Relaxed structures from a DFT study of these cases:
- an O vacancy near the interface of amorphous Al2O3 on amorphous InGaZnO4
- an O vacancy with added 2 H near the interface of amorphous Al2O3 on amorphous InGaZnO4

They can include metastable forms and reference structures, such as a clean host or a free molecule. Learned potentials proposed many of the starting structures, and made any amorphous part.

A periodic cell (Al52Ga20H2In20O157Zn20, charge +1, net moment 1 μB), relaxed in r2SCAN:
271
Lattice="11 0 0 0 11 0 0 0 25.6374" pbc="T T T"
Ga 8.316 3.649 0.092
O 0.251 9.877 0.138
O 7.59 9.492 0.206
H 8.698 6.125 0.338
In 2.618 3.927 0.487
O 5.786 7.163 0.609
Zn 6.761 0.127 0.728
Zn 3.583 0.523 0.724
O 9.044 5.415 0.9
O 1.389 7.763 0.92
O 5.795 3.198 1.136
Ga 5.708 5.261 1.083
In 3.679 7.554 1.062
In 9.41 9.152 1.122
O 3.85 5.426 1.26
In 0.197 6.122 1.375
O 9.071 2.853 1.54
O 0.32 0.897 1.642
O 3.01 2.189 1.624
Zn 10.991 2.834 1.557
O 3.314 9.738 1.556
Zn 1.443 9.715 1.817
O 5.506 0.338 2.171
O 0.941 4.347 2.243
O 9.707 7.486 2.482
Ga 5.804 2.103 2.565
O 8.801 10.549 2.579
O 6.438 5.535 2.833
Zn 8.424 5.903 3.049
Ga 10.393 0.31 3.126
O 4.383 7.715 3.077
Ga 2.886 2.012 3.443
Zn 8.83 2.879 3.471
O 1.105 6.674 3.508
O 0.413 9.699 3.469
In 4.333 9.895 3.459
O 7.187 1.947 3.752
O 4.625 2.683 3.889
Zn 5.036 4.719 4.029
Ga 1.351 4.806 4.012
Ga 10.792 7.933 3.956
O 2.892 0.307 4.066
O 9.32 4.576 4.186
Zn 2.934 7.097 4.248
In 6.096 7.398 4.335
O 10.081 1.553 4.391
O 1.712 2.954 4.441
O 6.154 9.476 4.37
In 7.611 10.952 4.426
O 3.212 5.186 4.555
O 8.001 6.93 4.983
Zn 1.641 10.132 5.017
O 3.024 8.794 5.124
Ga 5.702 2.389 5.541
O 6.218 4.178 5.514
Zn 0.099 2.75 5.652
O 10.749 8.038 5.735
O 8.965 10.15 5.792
O 0.803 4.85 5.854
In 8.305 4.979 5.954
O 6.67 0.948 6.077
O 5.115 6.789 6.11
In 2.754 3.982 6.359
O 4.108 2.267 6.562
In 8.771 8.228 6.689
Zn 0.322 6.461 6.765
O 0.996 10.669 6.765
In 3.945 8.25 6.96
In 9.943 0.404 7.137
Zn 2.743 0.852 7.106
O 9.701 2.534 7.105
O 1.461 2.479 7.187
Zn 5.651 5.353 7.385
O 9.434 6.248 7.379
O 4.201 10.343 7.367
O 1.841 7.551 7.598
O 7.431 4.434 7.786
O 7.013 8.778 7.782
In 6.368 10.814 7.792
Ga 0.922 9.156 7.861
O 3.974 4.474 7.992
O 10.183 8.907 8.443
O 8.349 0.361 8.523
In 8.02 2.559 8.543
Ga 4.338 2.689 8.532
O 6.006 1.887 8.651
In 0.217 3.07 8.783
Zn 8.517 5.537 9.02
O 3.282 1.142 9.099
O 4.216 8.265 9.089
O 10.855 1 9.293
O 5.933 6.054 9.289
Ga 3.86 10.158 9.278
O 1.957 9.691 9.36
O 9.437 3.853 9.648
Zn 2.263 7.52 9.589
In 6.324 8.11 9.647
O 5.631 10.404 9.947
Zn 1.571 0.501 9.978
O 1.65 3.894 10.019
Ga 9.993 7.947 10.062
O 8.318 7.096 10.209
O 4.495 3.38 10.384
Ga 4.693 5.246 10.356
O 0.47 6.925 10.379
In 9.3 0.226 10.505
Zn 5.956 1.418 10.578
O 7.886 1.786 10.697
O 3.184 6.342 10.793
Ga 2.832 2.982 11.187
O 9.758 9.362 11.277
O 2.075 1.37 11.593
In 1.196 5.328 11.613
In 9.134 3.091 11.698
O 3.417 9.325 11.787
O 5.409 5.885 12.035
Zn 7.489 6.376 11.966
Ga 4.225 7.476 11.973
O 5.926 8.416 11.987
Zn 5.082 10.301 12.246
O 5.143 1.221 12.285
O 10.965 3.651 12.301
O 10.052 1.015 12.463
O 8.102 4.673 12.484
O 2.79 4.157 12.579
Ga 0.857 1.239 12.931
Ga 9.81 8.921 13.074
O 8.315 7.767 13.256
Ga 2.303 9.125 13.268
Zn 4.331 4.842 13.425
O 0.556 8.277 13.391
O 3.241 7.357 13.5
O 0.576 5.604 13.647
Ga 5.936 2.012 13.694
O 7.8 2.202 13.766
Ga 6.692 8.448 13.793
O 1.492 10.749 13.83
O 5.859 3.816 14.045
Al 0.035 3.992 14.097
Al 7.715 4.085 14.097
O 6.283 10.208 14.052
O 0.729 2.348 14.363
O 9.517 10.001 14.536
Al 0.657 6.996 14.625
In 9.325 1.123 14.771
O 9.4 3.822 14.876
O 7.435 5.593 15.077
O 3.078 9.249 15.088
O 5.721 7.614 15.237
O 4.105 5.694 15.331
Al 3.625 7.52 15.305
O 5.335 1.453 15.393
O 10.207 7.272 15.573
Al 1.887 10.453 15.571
O 1.963 6.782 15.746
Al 6.206 10.935 15.658
O 3.036 3.377 15.777
Al 5.795 5.71 15.845
O 0.658 4.251 16.013
Al 2.437 5.041 16.048
Al 8.661 6.506 16.018
Al 9.811 9.011 15.999
Al 1.359 2.501 16.074
O 7.849 0.327 16.219
O 2.195 0.981 16.295
O 8.181 8.262 16.332
Al 4.581 2.774 16.385
O 0.437 9.693 16.362
O 10.493 1.897 16.558
Al 9.778 3.603 16.7
O 5.713 4.123 16.804
O 5.538 9.764 16.787
Al 6.51 8.225 16.923
O 8.052 2.851 17.248
O 8.937 5.194 17.203
O 3.952 7.68 17.264
O 6.635 6.397 17.399
Al 7.272 4.38 17.624
O 2.71 10.175 17.728
Al 7.891 1.185 17.763
O 2.489 5.21 17.824
Al 4.173 9.331 17.805
O 4.249 1.937 17.896
Al 2.603 1.049 18.126
O 1.52 2.594 18.051
Al 0.969 9.596 18.072
Al 2.717 6.881 18.283
O 10.301 3.549 18.547
O 1.361 7.949 18.545
O 6.466 0.558 18.628
Al 10.861 1.812 18.62
O 10.193 9.106 18.59
Al 1.163 4.308 18.668
O 6.769 8.521 18.701
O 0.843 0.229 18.832
O 9.292 0.853 18.78
O 0.134 5.744 19.002
Al 7.231 6.818 19.144
Al 9.464 5.063 19.315
Al 10.706 7.456 19.308
Al 5.074 1.516 19.42
O 7.5 4.743 19.354
O 8.956 6.849 19.39
O 4.568 9.368 19.594
Al 9.485 10.331 19.645
Al 6.388 9.996 19.742
O 3.338 0.88 19.882
O 3.489 6.747 19.883
O 1.95 4.226 20.325
O 5.971 6.405 20.334
O 5.952 2.828 20.376
O 0.45 1.951 20.466
O 7.99 10.196 20.488
Al 0.97 0.233 20.711
Al 6.146 4.646 20.746
Al 4.859 7.782 20.659
O 2.043 9.766 20.834
O 5.583 0.361 20.881
Al 3.737 10.441 20.928
Al 2.993 5.487 21.009
O 0.121 7.507 21.035
O 9.734 4.772 21.105
O 10.437 10.409 21.083
O 6.208 8.78 21.428
Al 1.344 3.023 21.479
O 4.406 4.579 21.613
Al 6.532 1.705 21.692
Al 1.693 8.174 21.735
Al 0.131 5.823 21.91
O 3.66 8.301 21.937
O 1.923 6.335 22.114
Al 7.604 9.581 22.079
O 8.225 2.206 22.184
Al 8.775 3.939 22.332
O 7.182 4.777 22.273
O 1.018 0.455 22.546
O 2.728 2.424 22.477
O 0.59 4.066 22.646
O 3.87 10.906 22.741
Al 10.633 10.241 22.843
Al 4.154 3.367 22.88
O 9.071 9.091 22.944
O 7.086 0.079 23.046
O 5.607 2.356 23.073
Al 2.49 0.85 23.314
O 0.786 8.848 23.295
O 10.234 6.179 23.383
O 5.109 6.455 23.531
Al 4.279 7.942 23.528
Al 8.406 1.258 23.725
Al 6.626 5.717 23.677
Al 5.367 10.835 23.683
Al 9.336 7.556 23.753
O 9.929 0.445 24.118
O 9.292 3.748 24.077
O 5.506 9.127 24.147
O 7.67 7.103 24.183
Al 0.069 4.063 24.302
O 4.082 3.478 24.643
O 3.047 8.181 24.721
O 2.137 0.491 24.972
Al 5.692 2.611 25.001
Al 1.365 8.631 24.954
O 7.491 1.929 25.096
O 6.723 4.599 25.083
O 5.174 0.795 25.155
O 0.481 2.575 25.235
Al 6.626 8.202 25.156
O 1.036 5.128 25.325
Al 0.39 0.756 25.415
H 9.825 7.84 25.358

A periodic cell (Al52Ga20H2In20O157Zn20, charge +2), relaxed in r2SCAN:
271
Lattice="11 0 0 0 11 0 0 0 25.6374" pbc="T T T"
Ga 8.316 3.641 0.094
O 7.585 9.484 0.221
O 0.246 9.874 0.155
H 8.698 6.124 0.361
In 2.623 3.925 0.483
O 5.796 7.164 0.632
Zn 6.74 0.119 0.705
Zn 3.573 0.523 0.714
O 9.044 5.418 0.929
O 1.394 7.765 0.932
O 5.798 3.197 1.145
Ga 5.71 5.261 1.087
In 3.685 7.551 1.058
In 9.408 9.148 1.117
O 3.852 5.422 1.274
In 0.201 6.125 1.375
Zn 10.994 2.836 1.549
O 9.073 2.854 1.547
O 0.324 0.9 1.646
O 3.01 2.188 1.626
O 3.322 9.74 1.561
Zn 1.451 9.719 1.814
O 5.523 0.33 2.182
O 0.924 4.351 2.257
O 9.714 7.489 2.492
Ga 5.817 2.095 2.566
O 8.823 10.526 2.599
O 6.437 5.541 2.848
Zn 8.433 5.892 3.042
Ga 10.406 0.308 3.127
O 4.385 7.713 3.079
Ga 2.894 2.008 3.442
Zn 8.838 2.872 3.473
O 1.111 6.674 3.518
O 0.432 9.701 3.475
In 4.346 9.892 3.454
O 7.199 1.936 3.754
O 4.634 2.674 3.89
Zn 5.036 4.705 4.028
Ga 1.356 4.804 4.015
Ga 10.804 7.939 3.954
O 2.908 0.305 4.069
O 9.308 4.57 4.199
Zn 2.939 7.091 4.247
In 6.095 7.386 4.323
O 10.089 1.546 4.396
O 1.722 2.949 4.444
O 6.165 9.463 4.366
In 7.616 10.943 4.421
O 3.217 5.179 4.556
O 7.994 6.927 4.984
Zn 1.66 10.132 5.017
O 3.033 8.787 5.124
Ga 5.701 2.377 5.544
O 6.219 4.166 5.516
Zn 0.104 2.74 5.654
O 10.74 8.031 5.731
O 8.966 10.148 5.796
O 0.806 4.842 5.856
In 8.292 4.98 5.955
O 6.663 0.93 6.068
O 5.119 6.782 6.101
In 2.755 3.963 6.353
O 4.108 2.253 6.561
In 8.771 8.224 6.688
Zn 0.32 6.457 6.757
O 0.996 10.659 6.757
In 3.954 8.244 6.956
In 9.95 0.393 7.143
Zn 2.748 0.843 7.114
O 9.705 2.52 7.104
O 1.461 2.467 7.187
Zn 5.646 5.349 7.391
O 9.431 6.241 7.371
O 4.198 10.333 7.36
O 1.842 7.546 7.585
O 7.434 4.43 7.785
O 7.014 8.764 7.775
In 6.371 10.804 7.787
Ga 0.926 9.149 7.858
O 3.972 4.465 7.974
O 10.185 8.902 8.431
O 8.352 0.352 8.515
In 8.023 2.554 8.547
Ga 4.342 2.686 8.535
O 6.01 1.883 8.645
In 0.221 3.054 8.788
Zn 8.523 5.527 9.023
O 3.292 1.128 9.098
O 4.217 8.255 9.077
O 10.869 0.976 9.266
O 5.928 6.052 9.285
Ga 3.866 10.146 9.277
O 1.96 9.683 9.352
O 9.442 3.841 9.645
Zn 2.265 7.505 9.579
In 6.324 8.108 9.651
O 5.652 10.386 9.909
Zn 1.581 0.489 9.984
O 1.649 3.894 10.01
Ga 9.993 7.943 10.056
O 8.318 7.094 10.196
O 4.49 3.384 10.374
Ga 4.699 5.247 10.37
O 0.466 6.914 10.353
In 9.31 0.224 10.495
Zn 5.968 1.384 10.568
O 7.891 1.78 10.681
O 3.186 6.343 10.791
Ga 2.831 2.987 11.185
O 9.754 9.359 11.261
O 2.077 1.375 11.586
In 1.188 5.326 11.612
In 9.133 3.072 11.713
O 3.42 9.336 11.777
O 5.412 5.89 12.037
Zn 7.496 6.38 11.974
Ga 4.227 7.479 11.972
O 5.927 8.421 11.975
O 5.155 1.216 12.273
O 10.969 3.642 12.299
Zn 5.065 10.301 12.298
O 10.062 1.009 12.413
O 8.11 4.675 12.473
O 2.79 4.165 12.573
Ga 0.852 1.24 12.922
Ga 9.81 8.936 13.068
O 8.314 7.782 13.242
Ga 2.299 9.129 13.262
Zn 4.33 4.843 13.434
O 0.552 8.282 13.374
O 3.238 7.366 13.491
O 0.552 5.611 13.631
Ga 5.948 2.011 13.684
O 7.816 2.202 13.742
Ga 6.694 8.449 13.797
O 1.492 10.753 13.821
O 5.867 3.814 14.026
Al 0.027 3.995 14.1
Al 7.714 4.095 14.09
O 6.272 10.208 14.052
O 0.684 2.327 14.366
O 9.515 10.02 14.526
Al 0.647 7 14.613
In 9.331 1.141 14.794
O 9.389 3.823 14.878
O 7.43 5.608 15.064
O 3.076 9.255 15.079
O 5.717 7.623 15.234
O 4.105 5.7 15.323
Al 3.619 7.526 15.303
O 5.336 1.46 15.381
O 10.198 7.284 15.56
Al 1.885 10.458 15.569
O 1.956 6.783 15.728
Al 6.2 10.942 15.661
O 3.031 3.381 15.764
Al 5.794 5.723 15.845
O 0.656 4.255 15.99
Al 2.432 5.045 16.042
Al 8.655 6.516 16.015
Al 9.806 9.022 15.99
Al 1.352 2.506 16.073
O 7.845 0.336 16.219
O 2.191 0.989 16.289
O 8.175 8.276 16.322
Al 4.578 2.781 16.377
O 0.431 9.701 16.357
O 10.487 1.907 16.571
Al 9.769 3.612 16.707
O 5.713 4.131 16.793
O 5.533 9.771 16.788
Al 6.508 8.235 16.926
O 8.932 5.203 17.198
O 8.047 2.858 17.252
O 3.943 7.685 17.259
O 6.636 6.406 17.396
Al 7.268 4.388 17.626
O 2.704 10.181 17.721
Al 7.887 1.192 17.768
O 2.478 5.217 17.817
Al 4.166 9.335 17.805
O 4.248 1.944 17.888
O 1.517 2.603 18.047
Al 2.6 1.056 18.121
Al 0.962 9.602 18.07
Al 2.712 6.885 18.285
O 10.299 3.56 18.55
O 1.357 7.956 18.547
O 6.462 0.564 18.631
Al 10.857 1.819 18.622
O 10.19 9.112 18.592
Al 1.164 4.313 18.678
O 6.766 8.527 18.704
O 0.84 0.234 18.832
O 9.288 0.859 18.785
O 0.137 5.748 19.026
Al 7.23 6.824 19.146
Al 9.463 5.07 19.326
Al 10.705 7.464 19.315
Al 5.07 1.526 19.416
O 7.497 4.752 19.356
O 8.955 6.854 19.392
O 4.563 9.374 19.595
Al 9.48 10.336 19.646
Al 6.385 10.004 19.743
O 3.337 0.89 19.876
O 3.489 6.748 19.881
O 1.961 4.223 20.328
O 5.971 6.413 20.34
O 5.947 2.836 20.379
O 0.448 1.957 20.468
O 7.986 10.198 20.491
Al 0.964 0.237 20.711
Al 6.145 4.654 20.749
Al 4.854 7.787 20.658
O 2.044 9.774 20.842
O 5.579 0.369 20.885
Al 3.736 10.455 20.923
Al 2.994 5.491 21.011
O 0.113 7.518 21.046
O 9.727 4.782 21.119
O 10.432 10.412 21.085
O 6.199 8.786 21.438
Al 1.347 3.024 21.481
O 4.408 4.591 21.626
Al 6.529 1.713 21.691
Al 1.693 8.178 21.736
Al 0.13 5.828 21.913
O 3.656 8.291 21.943
O 1.919 6.337 22.113
Al 7.603 9.58 22.08
O 8.223 2.205 22.194
Al 8.771 3.937 22.338
O 7.178 4.775 22.282
O 2.729 2.425 22.485
O 1.009 0.462 22.551
O 0.59 4.068 22.648
O 3.865 10.904 22.743
Al 10.631 10.242 22.843
Al 4.155 3.369 22.882
O 9.069 9.09 22.952
O 7.086 0.073 23.055
O 5.607 2.355 23.08
Al 2.485 0.848 23.313
O 0.785 8.853 23.304
O 10.254 6.182 23.406
Al 4.278 7.943 23.532
O 5.114 6.46 23.572
Al 8.4 1.249 23.727
Al 6.63 5.715 23.685
Al 5.363 10.833 23.678
Al 9.339 7.553 23.754
O 9.926 0.442 24.131
O 9.29 3.758 24.087
O 7.678 7.098 24.194
O 5.501 9.13 24.161
Al 0.069 4.074 24.301
O 4.086 3.48 24.65
O 3.046 8.181 24.731
O 2.129 0.483 24.973
Al 5.692 2.61 25.003
Al 1.365 8.632 24.959
O 7.489 1.925 25.103
O 6.728 4.601 25.1
O 5.169 0.793 25.158
O 0.482 2.58 25.236
Al 6.622 8.195 25.157
O 1.042 5.127 25.337
Al 0.384 0.758 25.412
H 9.822 7.83 25.381

A periodic cell (Al52Ga20H2In20O157Zn20), relaxed in r2SCAN:
271
Lattice="11 0 0 0 11 0 0 0 25.6374" pbc="T T T"
Ga 8.337 3.638 0.079
O 7.609 9.459 0.139
O 0.277 9.867 0.084
H 8.691 6.101 0.298
In 2.608 3.912 0.466
O 5.784 7.137 0.593
Zn 3.554 0.539 0.709
Zn 6.938 0.142 0.816
O 9.057 5.392 0.847
O 1.383 7.753 0.921
In 3.669 7.533 1.049
In 9.431 9.114 1.043
O 5.76 3.172 1.125
Ga 5.702 5.235 1.067
O 3.847 5.405 1.219
In 0.177 6.108 1.378
Zn 0.021 2.834 1.535
O 9.105 2.846 1.524
O 3.314 9.764 1.538
O 0.306 0.886 1.6
O 3.004 2.184 1.64
Zn 1.434 9.736 1.799
O 0.983 4.341 2.223
O 5.707 0.272 2.338
O 8.701 10.635 2.344
O 9.65 7.487 2.455
Ga 5.798 2.113 2.575
O 6.422 5.495 2.814
Ga 10.293 0.295 3.025
Zn 8.391 5.921 3.109
O 4.306 7.684 3.058
O 0.327 9.708 3.404
Ga 2.823 2.034 3.463
Zn 8.871 2.921 3.461
O 1.036 6.682 3.492
In 4.218 9.864 3.485
O 7.232 2.027 3.696
O 4.588 2.665 3.887
Ga 10.726 7.955 3.935
O 2.796 0.316 4.036
Zn 5.021 4.694 4.012
Ga 1.351 4.831 4
In 7.325 10.915 4.134
O 9.399 4.605 4.17
Zn 2.862 7.099 4.237
O 10.126 1.498 4.371
In 6 7.326 4.355
O 1.667 2.993 4.481
O 3.208 5.197 4.54
O 5.974 9.387 4.467
O 7.916 6.842 4.981
Zn 1.526 10.181 5.018
O 2.887 8.811 5.081
O 8.772 10.058 5.396
O 6.187 4.181 5.527
Ga 5.6 2.424 5.57
Zn 0.084 3.026 5.718
O 10.662 8.116 5.716
O 6.492 0.89 5.887
O 0.847 4.99 5.868
In 8.353 4.853 5.993
O 4.999 6.828 6.148
In 9.709 0.627 6.371
In 2.75 4.106 6.437
O 4.021 2.341 6.607
In 8.655 8.234 6.562
O 9.427 2.789 6.735
O 0.804 10.809 6.718
Zn 0.278 6.578 6.793
In 3.815 8.325 6.933
Zn 2.599 0.973 7.155
O 1.36 2.625 7.259
O 4.08 10.43 7.303
Zn 5.651 5.442 7.401
O 9.402 6.307 7.373
O 1.711 7.737 7.629
In 6.31 10.844 7.649
O 7.372 4.492 7.832
O 7.035 8.851 7.783
Ga 0.791 9.361 7.916
O 8.429 0.477 8.062
O 4.001 4.531 8.059
In 8.052 2.591 8.464
O 6.036 1.89 8.598
Ga 4.372 2.734 8.578
O 10.093 9.068 8.628
In 0.285 3.127 8.975
Zn 8.514 5.562 9.017
O 3.264 1.219 9.137
O 4.159 8.362 9.053
Ga 3.834 10.26 9.21
O 5.918 6.166 9.292
O 1.917 9.814 9.376
O 10.9 1.187 9.65
O 9.413 3.821 9.606
Zn 2.26 7.641 9.598
In 6.294 8.197 9.651
O 5.644 10.433 9.823
In 9.319 10.901 9.905
O 1.814 3.934 10.061
Ga 10.004 7.91 10.148
Zn 1.6 0.54 10.186
O 8.334 7.081 10.245
Ga 4.712 5.297 10.346
O 4.597 3.422 10.409
O 0.517 6.941 10.402
Zn 6.088 1.306 10.538
O 8.039 1.495 10.552
O 3.22 6.424 10.783
Ga 2.956 2.992 11.248
O 9.799 9.393 11.304
In 1.311 5.373 11.618
In 9.176 2.82 11.672
O 2.201 1.409 11.761
O 3.385 9.365 11.847
Zn 7.552 6.258 11.949
O 5.465 5.939 12.031
Ga 4.244 7.525 11.981
O 5.902 8.506 11.965
O 10.951 3.72 12.129
O 5.218 1.245 12.247
Zn 5.027 10.343 12.345
O 8.144 4.51 12.408
O 2.884 4.227 12.581
O 10.144 1.153 12.83
Ga 0.969 1.293 13.105
Ga 9.813 8.918 13.081
O 8.321 7.726 13.218
Ga 2.295 9.121 13.329
Zn 4.4 4.919 13.433
O 0.57 8.251 13.427
O 3.278 7.342 13.517
Ga 5.938 2.041 13.699
O 0.659 5.558 13.693
Ga 6.709 8.433 13.749
O 7.791 2.182 13.818
Al 10.994 3.97 13.876
O 1.512 10.749 13.94
O 5.89 3.844 14.052
Al 7.775 4.048 14.068
O 6.277 10.189 14.057
O 1 2.617 14.365
O 9.499 9.916 14.575
Al 0.69 6.96 14.656
In 9.316 1.05 14.803
O 9.496 3.855 14.85
O 7.488 5.559 15.054
O 3.116 9.226 15.118
O 5.763 7.598 15.22
Al 3.676 7.502 15.32
O 5.33 1.438 15.387
O 4.152 5.688 15.362
O 10.239 7.211 15.602
Al 1.94 10.424 15.668
Al 6.208 10.92 15.655
Al 5.851 5.654 15.833
O 2.004 6.765 15.774
O 3.076 3.389 15.865
Al 8.686 6.457 16.037
Al 9.84 8.948 16.023
Al 1.398 2.526 16.123
Al 2.506 5.047 16.118
O 7.848 0.273 16.233
O 2.227 0.989 16.318
Al 4.605 2.741 16.421
O 0.712 4.258 16.446
O 8.216 8.207 16.364
O 0.459 9.648 16.393
O 10.543 1.873 16.467
Al 9.859 3.58 16.695
O 5.757 4.074 16.807
O 5.56 9.747 16.789
Al 6.529 8.195 16.91
O 8.091 2.785 17.215
O 8.944 5.134 17.211
O 3.998 7.672 17.281
O 6.657 6.365 17.382
Al 7.313 4.298 17.623
O 2.72 10.144 17.703
Al 7.918 1.137 17.769
Al 4.203 9.321 17.814
O 4.281 1.887 17.922
O 2.622 5.214 17.886
O 1.54 2.52 18.131
Al 0.978 9.551 18.102
Al 2.623 1.019 18.154
Al 2.775 6.884 18.315
Al 1.147 4.311 18.487
O 6.497 0.519 18.649
O 10.273 3.47 18.58
O 1.391 7.916 18.573
O 10.204 9.052 18.602
Al 10.894 1.781 18.706
O 6.788 8.487 18.696
O 9.331 0.797 18.768
O 0.86 0.173 18.869
O 0.113 5.714 18.921
Al 7.239 6.777 19.125
O 7.505 4.675 19.349
Al 9.475 5.007 19.304
Al 10.71 7.4 19.297
Al 5.094 1.456 19.444
O 8.956 6.796 19.402
O 4.591 9.334 19.598
Al 6.415 9.952 19.748
Al 9.506 10.284 19.654
O 3.361 0.813 19.901
O 3.513 6.75 19.922
O 1.899 4.24 20.277
O 5.986 6.358 20.318
O 5.958 2.772 20.396
O 0.445 1.888 20.518
O 8.011 10.171 20.502
Al 0.99 0.175 20.74
Al 6.153 4.598 20.73
Al 4.893 7.743 20.671
O 2.057 9.713 20.84
O 5.602 0.303 20.897
Al 2.991 5.443 20.978
O 0.141 7.436 21.021
Al 3.762 10.371 20.966
O 9.754 4.725 21.095
O 10.454 10.35 21.095
Al 1.356 3.025 21.434
O 6.248 8.727 21.422
O 4.405 4.532 21.587
Al 6.538 1.648 21.71
Al 1.706 8.125 21.727
Al 0.163 5.768 21.893
O 3.698 8.321 21.938
O 1.961 6.307 22.118
Al 7.615 9.556 22.092
O 8.228 2.167 22.177
Al 8.777 3.901 22.31
O 7.184 4.736 22.26
O 2.733 2.393 22.43
O 1.041 0.375 22.571
O 0.626 4.047 22.637
O 3.897 10.894 22.776
Al 4.159 3.325 22.862
O 9.081 9.048 22.948
Al 10.642 10.189 22.856
O 7.094 0.052 23.062
O 5.609 2.304 23.089
Al 2.506 0.841 23.304
O 0.783 8.776 23.282
O 10.246 6.115 23.366
O 5.117 6.425 23.498
Al 4.288 7.914 23.526
Al 8.416 1.242 23.728
Al 6.629 5.677 23.663
Al 9.351 7.499 23.729
Al 5.382 10.813 23.745
O 9.295 3.708 24.049
O 9.935 0.425 24.106
O 5.513 9.091 24.139
O 7.683 7.054 24.172
Al 0.064 4.084 24.28
O 4.07 3.429 24.625
O 3.049 8.151 24.712
Al 1.361 8.582 24.942
O 2.147 0.531 24.965
Al 5.692 2.575 25.012
O 7.509 1.905 25.108
O 6.718 4.557 25.069
Al 6.636 8.166 25.141
O 5.207 0.758 25.232
O 0.485 2.587 25.209
O 1.032 5.138 25.315
H 9.878 7.794 25.309
Al 0.392 0.762 25.38
